Relaxed crystal structures

GaTiO3 (P1), relaxed in r2SCAN+U:
{"group": "P1", "cell": {"a": 5.051, "b": 5.068, "c": 5.417, "alpha": 63.01, "beta": 63.28, "gamma": 60.18}, "sites": [["Ga", "1a", 0, 0, 0], ["Ga", "1a", 0.2946, 0.2948, 0.1221], ["Ti", "1a", 0.5084, 0.4933, 0.505], ["Ti", "1a", 0.7862, 0.8038, 0.6171], ["O", "1a", 0.1023, 0.696, 0.8215], ["O", "1a", 0.2052, 0.5853, 0.3148], ["O", "1a", 0.3925, 0.0815, 0.8159], ["O", "1a", 0.5989, 0.9079, 0.2943], ["O", "1a", 0.7055, 0.3823, 0.8136], ["O", "1a", 0.9208, 0.1938, 0.3004]]}

PdTiO3 (R-3), relaxed in r2SCAN+U:
{"group": "R-3", "cell": {"a": 5.184, "c": 14.623}, "sites": [["Pd", "6c", 0, 0, 0.3514], ["Ti", "6c", 0, 0, 0.1482], ["O", "18f", 0.3191, 0.0295, 0.2412]]}
